Relaxed structures from a DFT study of these cases:
- bis(cyclopentadienyl)dihydridomolybdenum adsorbed on a full inhibitor layer of butanethiol (bound by BuSH → C4H9S* + ½ H2; 5.9 per nm²) on bare Mo(110)
- the reaction MoCp2H2 → MoH(C5H5)2* + H* (MoCp2H2 = bis(cyclopentadienyl)dihydridomolybdenum) at a full inhibitor layer of butanethiol (bound by BuSH → C4H9S* + ½ H2; 5.9 per nm²) on bare Mo(110)
- the reaction MoCp2H2 → C10H11Mo* + H* (by C-H scission; MoCp2H2 = bis(cyclopentadienyl)dihydridomolybdenum) at a full inhibitor layer of butanethiol (bound by BuSH → C4H9S* + ½ H2; 5.9 per nm²) on bare Mo(110)
- the reaction [C4H9S]* + MoCp2H2 → H* + [C4H9S]MoH(C5H5)2 (MoCp2H2 = bis(cyclopentadienyl)dihydridomolybdenum) at a full inhibitor layer of butanethiol (bound by BuSH → C4H9S* + ½ H2; 5.9 per nm²) on bare Mo(110)
- bis(cyclopentadienyl)dihydridomolybdenum adsorbed on a full inhibitor layer of butanethiol (bound by BuSH → C4H9S* + ½ H2; 5.9 per nm²), less one molecule per cell, on bare Mo(110)
- the reaction [C4H9S]* + MoCp2H2 → H* + [C4H9S]MoH(C5H5)2* (MoCp2H2 = bis(cyclopentadienyl)dihydridomolybdenum) at a full inhibitor layer of butanethiol (bound by BuSH → C4H9S* + ½ H2; 5.9 per nm²), less one molecule per cell, on bare Mo(110)
- the reaction MoCp2H2 → C10H11Mo* + H* (by C-H scission; MoCp2H2 = bis(cyclopentadienyl)dihydridomolybdenum) at a full inhibitor layer of butanethiol (bound by BuSH → C4H9S* + ½ H2; 5.9 per nm²), less one molecule per cell, on bare Mo(110)
- the reaction MoCp2H2 → MoH(C5H5)2* + H* (MoCp2H2 = bis(cyclopentadienyl)dihydridomolybdenum) at a full inhibitor layer of butanethiol (bound by BuSH → C4H9S* + ½ H2; 5.9 per nm²), less one molecule per cell, on bare Mo(110)

They can include metastable forms and reference structures, such as a clean host or a free molecule. Learned potentials proposed many of the starting structures, and made any amorphous part.

A slab (C32H72Mo88S8), relaxed in r2SCAN+rVV10 with the first 44 atoms held:
200
Lattice="12.9631 0 0 -6.1003 11.8623 0 0 0 27.5" pbc="T T F"
Mo 6.482 0 6
Mo 9.15 0.539 6
Mo 11.819 1.078 6
Mo 1.525 1.618 6
Mo 4.194 2.157 6
Mo 6.863 2.696 6
Mo 9.532 3.235 6
Mo -0.762 3.774 6
Mo 1.906 4.314 6
Mo 4.575 4.853 6
Mo 7.244 5.392 6
Mo -3.05 5.931 6
Mo -0.381 6.47 6
Mo 2.288 7.01 6
Mo 4.957 7.549 6
Mo 7.625 8.088 6
Mo -2.669 8.627 6
Mo 0 9.166 6
Mo 2.669 9.706 6
Mo 5.338 10.245 6
Mo -4.957 10.784 6
Mo -2.288 11.323 6
Mo 0 0 8.223
Mo 2.669 0.539 8.223
Mo 5.338 1.078 8.223
Mo 8.007 1.618 8.223
Mo 10.676 2.157 8.223
Mo 0.381 2.696 8.223
Mo 3.05 3.235 8.223
Mo 5.719 3.774 8.223
Mo 8.388 4.314 8.223
Mo -1.906 4.853 8.223
Mo 0.763 5.392 8.223
Mo 3.431 5.931 8.223
Mo 6.1 6.47 8.223
Mo 8.769 7.01 8.223
Mo -1.525 7.549 8.223
Mo 1.144 8.088 8.223
Mo 3.813 8.627 8.223
Mo 6.482 9.166 8.223
Mo -3.813 9.706 8.223
Mo -1.144 10.245 8.223
Mo 1.525 10.784 8.223
Mo 4.194 11.323 8.223
Mo 9.157 0.523 10.428
Mo 11.804 1.091 10.44
Mo -0.768 3.772 10.442
Mo 4.584 4.856 10.448
Mo 7.265 5.378 10.44
Mo -3.051 5.932 10.434
Mo 2.311 7.006 10.442
Mo 4.956 7.548 10.443
Mo 7.606 8.11 10.407
Mo 2.651 9.721 10.421
Mo 1.493 1.605 10.469
Mo 4.185 2.17 10.452
Mo 6.881 2.7 10.477
Mo 9.504 3.228 10.471
Mo 1.918 4.325 10.458
Mo -0.368 6.471 10.46
Mo -2.63 8.631 10.476
Mo -0.007 9.147 10.464
Mo 5.366 10.25 10.476
Mo -4.954 10.769 10.458
Mo -2.296 11.337 10.454
Mo 0.359 11.856 10.482
Mo 8.754 7.018 12.531
Mo 2.691 0.587 12.607
Mo 5.338 1.102 12.614
Mo 10.694 2.141 12.59
Mo 0.441 2.757 12.61
Mo 3.068 3.273 12.597
Mo 5.694 3.754 12.63
Mo -1.838 4.843 12.551
Mo 0.792 5.399 12.584
Mo 6.119 6.48 12.562
Mo 1.153 8.08 12.623
Mo 3.777 8.628 12.584
Mo -3.87 9.688 12.588
Mo 1.527 10.808 12.612
Mo 4.165 11.306 12.601
Mo 8.015 1.624 12.701
Mo 8.43 4.352 12.731
Mo 3.417 5.904 12.668
Mo -1.586 7.515 12.722
Mo 6.419 9.12 12.688
Mo 12.954 0.001 12.791
Mo -1.142 10.255 12.796
S -0.739 1.692 14.424
S 9.754 5.951 14.411
S 4.678 7.259 14.351
S 7.66 10.283 14.449
S 4.176 0.036 14.482
S 7.286 3.076 14.499
S -0.322 8.667 14.474
S 2.794 11.663 14.559
H 2.401 9.489 15.518
H 0.183 4.255 15.627
H 9.259 3.232 15.814
H 7.874 6.135 15.852
H 8.849 7.595 15.883
H 5.965 0.175 16.046
H 5.053 1.693 15.975
C 8.892 6.509 15.99
C 2.528 10.481 15.963
C 4.961 0.607 16.061
C -0.236 2.223 16.129
C 8.207 3.235 16.111
H -1.486 3.962 16.057
H -0.975 7.07 16.109
C -0.967 8.162 16.142
H 0.817 1.95 16.215
H 4.09 4.949 16.204
C 4.397 7.07 16.169
H -1.998 8.526 16.16
C -5.432 10.889 16.192
H -4.736 11.73 16.218
C -0.457 3.706 16.329
H 3.339 7.304 16.311
H 6.513 11.271 16.284
H 5.763 5.426 16.383
H 1.583 10.774 16.425
H 7.942 4.217 16.496
H 4.561 10.101 16.517
H 8.073 1.18 16.715
C 4.741 5.69 16.683
H 5.004 7.842 16.651
H -0.825 1.627 16.835
C 3.655 10.515 16.976
C 7.914 2.172 17.145
H -4.115 9.457 17.113
H 0.872 8.308 17.231
H -0.088 9.777 17.249
H -2.185 10.992 17.228
H 3.889 11.555 17.243
C 4.175 0.195 17.291
H 3.227 0.746 17.315
H 9.846 5.045 17.266
C 9.501 6.083 17.311
C -0.153 8.686 17.306
H 7.14 9.059 17.254
C 7.854 9.892 17.28
H 6.864 2.226 17.445
H 1.977 4.253 17.45
H -2.58 6.687 17.522
C -0.162 4.152 17.76
H -0.351 5.229 17.826
H 3.038 8.704 17.962
H 9.856 2.228 18.064
C 1.272 3.866 18.193
C 4.608 5.625 18.203
C 3.282 9.735 18.235
H 1.458 2.793 18.294
H 4.235 3.498 18.302
H 7.695 5.507 18.334
C 8.81 2.355 18.37
H 8.027 7.221 18.391
H -0.866 3.675 18.454
H 5.929 3.938 18.516
H 3.592 5.925 18.489
C 8.503 6.237 18.457
H -0.196 11.766 18.529
C 4.958 0.455 18.575
H 5.234 1.512 18.621
C -5.14 10.586 18.641
H -4.405 11.396 18.63
H 8.722 3.387 18.728
H 5.283 6.36 18.658
H -0.845 7.2 18.705
C -0.752 8.29 18.654
H -1.775 8.683 18.719
H 2.361 10.156 18.65
C 4.904 4.237 18.751
H 6.848 11.065 18.775
H 5.285 9.276 18.903
H 8.532 0.36 19.172
H 1.503 4.331 19.154
C 4.372 9.731 19.293
C 8.479 1.398 19.507
H 4.617 10.747 19.613
H -3.899 9.146 19.687
C 4.199 0.08 19.839
H 4.78 4.189 19.835
C 9.152 6.074 19.825
H 1.067 8.334 19.833
C 0.067 8.774 19.844
C -4.857 9.657 19.813
H 0.183 9.86 19.832
H -2.202 10.893 19.826
H 3.294 0.683 19.946
H 7.468 1.571 19.882
H 9.659 5.109 19.907
H 7.336 8.888 19.909
H -3.061 6.85 19.994
H 4.07 9.165 20.178
H 9.172 1.515 20.342
H 8.417 6.14 20.631
H 4.81 0.24 20.73
H -0.409 8.502 20.788
H -4.817 10.207 20.755

A slab (C42H84Mo89S8), relaxed in r2SCAN+rVV10 with the first 44 atoms held:
223
Lattice="12.9631 0 0 -6.1003 11.8623 0 0 0 32.5" pbc="T T F"
Mo 6.482 0 6
Mo 9.15 0.539 6
Mo 11.819 1.078 6
Mo 1.525 1.618 6
Mo 4.194 2.157 6
Mo 6.863 2.696 6
Mo 9.532 3.235 6
Mo -0.762 3.774 6
Mo 1.906 4.314 6
Mo 4.575 4.853 6
Mo 7.244 5.392 6
Mo -3.05 5.931 6
Mo -0.381 6.47 6
Mo 2.288 7.01 6
Mo 4.957 7.549 6
Mo 7.625 8.088 6
Mo -2.669 8.627 6
Mo 0 9.166 6
Mo 2.669 9.706 6
Mo 5.338 10.245 6
Mo -4.957 10.784 6
Mo -2.288 11.323 6
Mo 0 0 8.223
Mo 2.669 0.539 8.223
Mo 5.338 1.078 8.223
Mo 8.007 1.618 8.223
Mo 10.676 2.157 8.223
Mo 0.381 2.696 8.223
Mo 3.05 3.235 8.223
Mo 5.719 3.774 8.223
Mo 8.388 4.314 8.223
Mo -1.906 4.853 8.223
Mo 0.763 5.392 8.223
Mo 3.431 5.931 8.223
Mo 6.1 6.47 8.223
Mo 8.769 7.01 8.223
Mo -1.525 7.549 8.223
Mo 1.144 8.088 8.223
Mo 3.813 8.627 8.223
Mo 6.482 9.166 8.223
Mo -3.813 9.706 8.223
Mo -1.144 10.245 8.223
Mo 1.525 10.784 8.223
Mo 4.194 11.323 8.223
Mo 11.819 1.087 10.449
Mo 4.198 2.159 10.437
Mo 7.259 5.367 10.423
Mo 9.909 5.934 10.424
Mo -0.397 6.482 10.444
Mo 2.296 7.002 10.437
Mo 4.958 7.547 10.439
Mo 7.599 8.107 10.412
Mo -0.005 9.15 10.429
Mo 2.657 9.717 10.415
Mo -2.305 11.34 10.422
Mo 6.481 0.001 10.502
Mo 9.154 0.529 10.452
Mo 1.508 1.634 10.509
Mo 6.873 2.703 10.452
Mo 9.507 3.229 10.469
Mo -0.758 3.772 10.468
Mo 1.9 4.336 10.483
Mo 4.553 4.845 10.456
Mo -2.643 8.63 10.472
Mo 5.366 10.25 10.481
Mo -4.955 10.774 10.45
Mo 8.747 6.998 12.528
Mo 1.168 8.101 12.546
Mo 2.676 0.555 12.562
Mo 5.342 1.07 12.606
Mo 10.716 2.125 12.585
Mo 5.767 3.762 12.579
Mo -1.915 4.841 12.556
Mo 0.821 5.409 12.65
Mo 6.116 6.434 12.55
Mo 3.762 8.612 12.568
Mo -3.869 9.666 12.571
Mo 1.513 10.765 12.641
Mo 4.179 11.275 12.584
Mo 8.425 4.321 12.713
Mo 3.442 5.928 12.698
Mo -1.576 7.574 12.704
Mo 6.412 9.113 12.741
Mo -1.18 10.285 12.721
Mo 0.002 -0.001 12.817
Mo 8.056 1.603 12.781
Mo 0.471 2.751 12.785
Mo 3.094 3.249 12.756
H -0.413 4.296 13.586
H 4.137 2.52 14.254
S -3.048 6.116 14.408
S 5.082 7.653 14.354
S -0.2 8.911 14.409
S 12.092 1.585 14.471
S 7.133 3.151 14.488
H 3.172 5.647 14.531
S -5.241 10.257 14.453
S -1.965 11.802 14.457
S 2.751 11.807 14.454
H -0.2 6.503 14.579
C 3.476 2.999 15.081
Mo 1.986 4.52 15.11
C 0.345 6.048 15.39
H 1.877 1.521 15.499
H 4.912 4.566 15.706
H 2.076 7.408 15.71
H -0.914 4.281 15.797
C 2.482 2.327 15.883
C 4.089 3.93 15.998
C 1.502 6.557 16.043
H 1.43 10.651 16.047
H -0.181 11.723 16.008
C 4.937 0.313 16.094
H 5.061 1.395 16.101
C 7.555 3.906 16.133
H 8.63 4.066 16.109
C -0.063 4.874 16.075
H 7.055 4.879 16.098
H 8.286 6.523 16.087
C 9.361 6.703 16.105
H -3.447 7.781 16.056
C 5.548 7.981 16.119
C -0.889 8.695 16.139
H -1.796 9.298 16.123
H -1.169 7.648 16.165
H 6.594 7.674 16.15
H 5.497 9.064 16.226
C -5.477 10.748 16.226
C 2.198 11.408 16.172
C 11.999 1.735 16.331
H 9.863 1.807 16.315
H 6.403 10.833 16.324
H -5.049 11.75 16.271
H 7.833 0.466 16.53
H 10.607 3.369 16.472
H -0.091 2.318 16.62
H 12.108 0.733 16.735
C 10.69 2.333 16.803
H 3.506 9.885 16.937
H 4.644 6.222 16.965
H 1.067 8.748 17.047
H 4.187 11.5 17.02
C 3.26 10.931 17.144
H 6.1 2.746 17.206
C 0.799 4.713 17.195
C 1.75 5.743 17.178
C 4.738 7.287 17.189
H 3.721 7.692 17.208
H -3.821 9.813 17.232
H 3.19 0.218 17.347
C 2.785 2.572 17.276
C 7.116 3.114 17.348
C 3.764 3.522 17.347
C -2.966 6.091 17.337
H -1.88 6.186 17.305
H 7.655 8.888 17.318
C 0.039 9.017 17.299
C -4.905 9.901 17.34
H 9.796 5.018 17.381
H -1.933 10.634 17.41
C -1.881 11.721 17.352
H 7.757 2.236 17.476
H 0.04 10.088 17.501
H 0.776 3.912 17.909
H 2.567 5.845 17.872
H 2.256 2.139 18.116
H 4.145 3.981 18.25
C 10.537 2.242 18.324
H -0.352 7.188 18.33
H 6.004 0.123 18.536
H 6.487 4.827 18.468
H 6.404 7.068 18.521
H -3.313 7.831 18.534
C 4.941 0.39 18.587
H 10.508 1.188 18.609
H 4.902 1.48 18.555
H 9.565 2.66 18.602
C 7.167 3.978 18.605
H 8.364 6.66 18.608
C 9.454 6.759 18.596
C 5.39 7.479 18.556
C -0.365 8.258 18.559
H 1.778 10.554 18.644
C 2.727 11.085 18.57
H 8.588 0.278 18.738
H 8.166 4.41 18.703
H 5.514 8.551 18.746
C -5.253 10.561 18.677
H 6.626 10.723 18.707
H -4.802 11.56 18.707
H -1.399 8.51 18.818
H -1.238 3.98 18.871
H -0.372 2.445 19.006
C -1.342 2.929 19.144
H 1.58 8.298 19.51
H 4.562 5.749 19.573
H 3.835 9.516 19.569
H 4.628 11.089 19.629
C 4.621 6.833 19.7
C 3.657 10.588 19.664
H 3.597 7.211 19.757
C 0.537 8.517 19.756
H 5.778 2.895 19.881
C 6.814 3.238 19.888
C -2.936 6.201 19.891
H -1.846 6.276 19.906
H 7.651 8.785 19.921
H -3.751 9.601 19.916
C -4.83 9.764 19.902
C -1.75 11.756 19.897
H 3.3 0.182 19.989
H 7.449 2.357 20.022
H 9.772 5.146 20.017
H -1.7 10.667 19.968
H 0.486 9.557 20.087
H 11.384 2.882 20.209
H 0.256 7.887 20.603
H 5.1 7.027 20.662
H 3.229 10.764 20.653
H 4.885 0.306 20.756
H 6.946 3.881 20.761
H -3.322 6.743 20.758
H -5.096 10.288 20.823

A slab (C32H72Mo88S8), relaxed in r2SCAN+rVV10 with the first 44 atoms held:
200
Lattice="12.9631 0 0 -6.1003 11.8623 0 0 0 27.5" pbc="T T F"
Mo 6.482 0 6
Mo 9.15 0.539 6
Mo 11.819 1.078 6
Mo 1.525 1.618 6
Mo 4.194 2.157 6
Mo 6.863 2.696 6
Mo 9.532 3.235 6
Mo -0.762 3.774 6
Mo 1.906 4.314 6
Mo 4.575 4.853 6
Mo 7.244 5.392 6
Mo -3.05 5.931 6
Mo -0.381 6.47 6
Mo 2.288 7.01 6
Mo 4.957 7.549 6
Mo 7.625 8.088 6
Mo -2.669 8.627 6
Mo 0 9.166 6
Mo 2.669 9.706 6
Mo 5.338 10.245 6
Mo -4.957 10.784 6
Mo -2.288 11.323 6
Mo 0 0 8.223
Mo 2.669 0.539 8.223
Mo 5.338 1.078 8.223
Mo 8.007 1.618 8.223
Mo 10.676 2.157 8.223
Mo 0.381 2.696 8.223
Mo 3.05 3.235 8.223
Mo 5.719 3.774 8.223
Mo 8.388 4.314 8.223
Mo -1.906 4.853 8.223
Mo 0.763 5.392 8.223
Mo 3.431 5.931 8.223
Mo 6.1 6.47 8.223
Mo 8.769 7.01 8.223
Mo -1.525 7.549 8.223
Mo 1.144 8.088 8.223
Mo 3.813 8.627 8.223
Mo 6.482 9.166 8.223
Mo -3.813 9.706 8.223
Mo -1.144 10.245 8.223
Mo 1.525 10.784 8.223
Mo 4.194 11.323 8.223
Mo 1.513 1.619 10.409
Mo 4.186 2.165 10.45
Mo 6.865 2.725 10.449
Mo -0.768 3.745 10.435
Mo 4.565 4.863 10.427
Mo 2.309 7.008 10.43
Mo 7.615 8.108 10.411
Mo 2.66 9.713 10.44
Mo 5.347 10.248 10.428
Mo -2.283 11.333 10.447
Mo 6.483 0.001 10.52
Mo 9.149 0.528 10.455
Mo 11.809 1.097 10.455
Mo 9.501 3.224 10.51
Mo 1.902 4.301 10.452
Mo 7.249 5.399 10.472
Mo -3.049 5.93 10.452
Mo -0.375 6.461 10.464
Mo 4.956 7.547 10.452
Mo -2.635 8.633 10.489
Mo 0.002 9.142 10.456
Mo -4.946 10.797 10.464
Mo -1.855 4.846 12.548
Mo 2.685 0.592 12.587
Mo 5.367 1.115 12.647
Mo 3.04 3.25 12.575
Mo 5.684 3.762 12.579
Mo 0.788 5.396 12.558
Mo 3.404 5.907 12.596
Mo 6.103 6.505 12.611
Mo 8.724 7.043 12.572
Mo 1.145 8.067 12.594
Mo 3.841 8.62 12.608
Mo 6.465 9.143 12.582
Mo -3.84 9.69 12.621
Mo 1.514 10.749 12.648
Mo 4.214 11.301 12.578
Mo -6.055 11.844 12.617
Mo 10.733 2.133 12.691
Mo 0.374 2.71 12.653
Mo 8.034 1.641 12.783
Mo 8.427 4.37 12.765
Mo -1.551 7.518 12.761
Mo -1.204 10.254 12.802
S 9.897 5.953 14.348
S 4.119 0.033 14.419
S 8.865 0.045 14.397
S 7.099 3.194 14.429
S 7.532 10.323 14.426
S 4.403 7.166 14.491
S -0.196 8.754 14.463
S -0.927 2.799 14.731
H 3.063 4.656 15.315
H 11.785 0.551 15.598
H 2.29 7.031 15.582
H 6.912 7.745 15.813
H 5.619 9.894 15.752
H 0.452 1.18 15.851
C -0.611 1.42 15.936
C 3.277 6.698 15.916
C 6.683 9.864 16.004
H -0.661 7.129 16.111
C 8.533 0.141 16.215
C 7.359 3.561 16.218
C 3.282 5.22 16.233
C 9.631 6.15 16.175
C -0.667 8.22 16.169
C 4.26 0.09 16.257
H 7.173 4.634 16.3
H 8.56 6.01 16.31
H -1.694 8.563 16.298
H 1.357 11.832 16.306
H 8.417 3.369 16.413
H -3.114 7.198 16.379
H 4.225 1.148 16.522
H 8.754 1.173 16.499
H 4.285 4.91 16.55
H -2.972 10.149 16.546
H -0.849 11.556 16.495
C 7.062 8.519 16.573
H 2.051 2.777 16.725
H 3.024 10.001 16.72
H 6.907 10.668 16.707
H -3.907 11.615 16.703
H 10.281 4.187 16.767
H 3.592 7.297 16.777
H 8.123 8.507 16.84
H 6.482 1.718 16.87
H 1.257 5.131 16.936
H -1.453 5.402 16.917
C -2.938 11.168 16.947
H 4.295 11.199 16.901
H 5.421 3.103 17.004
C 6.457 2.775 17.143
C -2.525 5.228 17.06
H 1.251 8.399 17.136
C 3.226 11.026 17.051
C 2.255 4.853 17.299
C 0.213 8.706 17.302
H 0.208 9.801 17.345
C 11.994 1.836 17.354
H 10.902 1.897 17.462
H -0.59 2.847 17.54
H 6.012 6.099 17.508
H 5.16 8.449 17.549
C 2.283 3.364 17.619
C 6.202 8.229 17.801
H 3.274 3.062 17.971
H 0.689 0.821 18.25
H 2.435 5.439 18.21
H 6.08 11.737 18.22
C 6.309 6.796 18.296
C -0.395 0.882 18.399
H 1.562 3.101 18.397
C 10.056 5.443 18.523
H -0.279 7.032 18.549
C -2.737 11.134 18.461
C 2.88 11.191 18.53
C 6.866 2.925 18.605
H 7.334 6.557 18.587
C -0.3 8.125 18.62
H 6.468 8.923 18.607
H 7.925 2.656 18.706
H 9 5.181 18.652
H -1.355 8.4 18.74
H -1.717 10.797 18.682
H 1.805 11.026 18.665
H 9.164 0.37 18.823
H -2.825 6.51 18.762
H -3.646 9.195 18.816
H 3.289 0.291 18.857
H 6.788 3.976 18.905
H -4.763 10.547 18.971
H 3.528 9.216 19.147
H 5.665 6.616 19.161
C -3.737 10.227 19.167
H 6.114 1 19.253
H 10.748 3.56 19.327
H -1 4.832 19.361
C 3.662 10.259 19.443
H 4.732 10.474 19.4
C 6.027 2.054 19.531
H 4.969 2.323 19.471
C -2.067 4.627 19.492
C 12.277 1.277 19.84
H 1.532 8.278 19.768
C 0.483 8.571 19.845
H 11.201 1.312 20.031
H 0.451 9.657 19.964
H -0.277 2.263 20.072
H -3.585 10.227 20.248
H -0.251 0.56 20.54
H -2.326 4.845 20.53
H 3.342 10.356 20.483
H 6.338 2.156 20.572
H 0.078 8.125 20.755

A slab (C42H84Mo89S8), relaxed in r2SCAN+rVV10 with the first 44 atoms held:
223
Lattice="12.9631 0 0 -6.1003 11.8623 0 0 0 32.5" pbc="T T F"
Mo 6.482 0 6
Mo 9.15 0.539 6
Mo 11.819 1.078 6
Mo 1.525 1.618 6
Mo 4.194 2.157 6
Mo 6.863 2.696 6
Mo 9.532 3.235 6
Mo -0.762 3.774 6
Mo 1.906 4.314 6
Mo 4.575 4.853 6
Mo 7.244 5.392 6
Mo -3.05 5.931 6
Mo -0.381 6.47 6
Mo 2.288 7.01 6
Mo 4.957 7.549 6
Mo 7.625 8.088 6
Mo -2.669 8.627 6
Mo 0 9.166 6
Mo 2.669 9.706 6
Mo 5.338 10.245 6
Mo -4.957 10.784 6
Mo -2.288 11.323 6
Mo 0 0 8.223
Mo 2.669 0.539 8.223
Mo 5.338 1.078 8.223
Mo 8.007 1.618 8.223
Mo 10.676 2.157 8.223
Mo 0.381 2.696 8.223
Mo 3.05 3.235 8.223
Mo 5.719 3.774 8.223
Mo 8.388 4.314 8.223
Mo -1.906 4.853 8.223
Mo 0.763 5.392 8.223
Mo 3.431 5.931 8.223
Mo 6.1 6.47 8.223
Mo 8.769 7.01 8.223
Mo -1.525 7.549 8.223
Mo 1.144 8.088 8.223
Mo 3.813 8.627 8.223
Mo 6.482 9.166 8.223
Mo -3.813 9.706 8.223
Mo -1.144 10.245 8.223
Mo 1.525 10.784 8.223
Mo 4.194 11.323 8.223
Mo 9.124 0.511 10.439
Mo 11.806 1.096 10.427
Mo 4.19 2.161 10.45
Mo 6.849 2.709 10.436
Mo 7.273 5.39 10.406
Mo -3.027 5.945 10.442
Mo -0.391 6.479 10.446
Mo 2.311 6.989 10.433
Mo 4.968 7.548 10.439
Mo 7.606 8.107 10.42
Mo 0.007 9.159 10.437
Mo 2.654 9.72 10.42
Mo 5.355 10.23 10.44
Mo -2.315 11.335 10.426
Mo 1.53 1.65 10.471
Mo 9.516 3.219 10.47
Mo -0.771 3.768 10.494
Mo 1.897 4.322 10.495
Mo 4.558 4.845 10.479
Mo -2.65 8.631 10.473
Mo -4.969 10.788 10.461
Mo 0.379 11.852 10.51
Mo 1.182 8.077 12.521
Mo 2.622 0.574 12.612
Mo 5.307 1.055 12.603
Mo 10.629 2.073 12.615
Mo 5.774 3.769 12.591
Mo 8.413 4.326 12.59
Mo -1.882 4.858 12.609
Mo 0.825 5.43 12.635
Mo 6.161 6.46 12.551
Mo 8.777 6.998 12.575
Mo 3.821 8.61 12.557
Mo -3.867 9.677 12.592
Mo 4.202 11.295 12.556
Mo -6.075 11.852 12.617
Mo 7.98 1.625 12.746
Mo 0.272 2.68 12.724
Mo 3.457 5.969 12.709
Mo -1.526 7.595 12.705
Mo -1.262 10.312 12.706
Mo 1.494 10.746 12.749
Mo 6.438 9.149 12.769
Mo 3.095 3.242 12.865
H 4.732 2.604 13.6
H 1.335 3.885 13.736
S 0.116 9.235 14.346
S 8.935 0.117 14.387
S 5.123 7.65 14.362
S -5.308 10.471 14.43
S 7.305 3.285 14.495
S -2.859 6.466 14.489
S -1.971 11.842 14.517
S -1.36 3.011 14.561
H 3.182 5.744 14.558
H -0.144 6.787 14.759
C 3.312 3.085 15.032
Mo 1.959 4.72 15.234
H 1.657 1.724 15.566
H 4.913 4.529 15.58
C 0.406 6.36 15.574
H 2.229 7.608 15.708
H 6.111 0.068 15.798
H 5.262 1.619 15.866
C 2.342 2.488 15.909
C 4.074 3.931 15.911
H 9.152 3.859 15.939
H 7.935 5.138 15.855
H -3.028 8.377 15.943
C 5.147 0.54 15.985
H 11.468 1.072 15.966
C 8.081 4.065 15.999
H 8.526 7.326 16.05
H -0.915 4.703 16.114
C 1.637 6.805 16.114
C -3.345 7.341 16.063
C -0.479 9.167 16.113
H -1.335 9.836 16.11
C 8.822 0.405 16.204
C 11.82 2.079 16.181
H 4.115 6.691 16.237
C 4.789 7.545 16.187
H -0.845 8.149 16.197
C 7.206 10.693 16.219
H 9.19 1.422 16.321
H -0.062 2.059 16.304
C -0.012 5.239 16.324
H -5.971 11.758 16.287
H 7.759 0.41 16.442
H 4.231 8.456 16.419
H 6.272 10.146 16.364
H 3.195 10.265 16.808
H 6.56 6.518 16.857
H -3.709 10.61 16.851
H 4.553 11.366 16.888
H 1.493 9.057 16.976
C 3.479 11.288 17.074
H 6.35 3.717 17.201
C 5.921 7.348 17.174
H 6.551 8.238 17.224
C 0.508 9.451 17.228
C -4.693 10.313 17.226
C 2.752 2.695 17.288
C 3.806 3.557 17.291
C 7.429 3.562 17.271
H 9.865 5.63 17.324
C 1.932 6.002 17.254
C -2.782 6.676 17.301
H -1.693 6.654 17.252
C 4.597 0.212 17.366
H 3.574 0.579 17.445
H 7.569 2.481 17.356
C 11.193 2.66 17.442
C 0.915 5.039 17.379
H -4.662 9.232 17.355
H 0.628 10.526 17.372
H 10.118 2.469 17.479
H -1.666 3.745 17.481
H -1.544 10.998 17.542
H 2.807 6.074 17.878
H 0.878 4.256 18.118
H 2.256 2.289 18.161
H 4.277 3.984 18.167
H 6.491 0.567 18.339
H 5.423 1.947 18.288
H -0.129 7.722 18.305
H 1.271 0.213 18.434
C 5.444 0.869 18.452
C 7.955 4.235 18.534
H 7.803 5.316 18.455
H -2.861 8.416 18.532
C 0.029 8.784 18.518
H 9.036 4.088 18.605
H 5.032 6.001 18.606
C 5.306 7.059 18.555
C -3.204 7.381 18.579
H 8.667 7.434 18.623
H 4.363 7.613 18.629
C -4.975 10.998 18.562
C 3.182 11.538 18.552
H 11.736 0.99 18.69
C 11.844 2.078 18.695
H -0.041 2.267 18.651
H 2.119 11.358 18.729
H 9.447 0.733 18.783
H -0.95 9.191 18.794
H 6.928 10.869 18.802
H 3.914 9.615 19.228
H 1.961 8.493 19.446
H -3.074 10.524 19.492
C 4.003 10.67 19.493
H 5.062 10.929 19.451
H 6.472 8.481 19.698
C 0.982 8.91 19.694
C -4.138 10.494 19.729
C 7.293 3.71 19.8
H 6.211 3.867 19.779
H -1.579 6.633 19.804
C -2.669 6.722 19.842
H 7.069 6.823 19.821
C 6.167 7.433 19.753
C 4.98 0.563 19.867
H 7.463 2.635 19.91
H 3.944 0.881 20.013
C 11.277 2.658 19.982
H -1.54 3.741 20.017
H 9.887 5.716 19.966
H -4.392 9.464 19.983
H 1.126 9.95 19.994
H 10.202 2.471 20.065
H -1.069 11.356 20.087
H 3.676 10.781 20.529
H 5.595 1.083 20.604
H 0.601 8.367 20.562
H -4.295 11.106 20.62
H 7.685 4.205 20.691
H -2.926 7.298 20.734
H 5.611 7.298 20.684
H 11.757 2.226 20.862
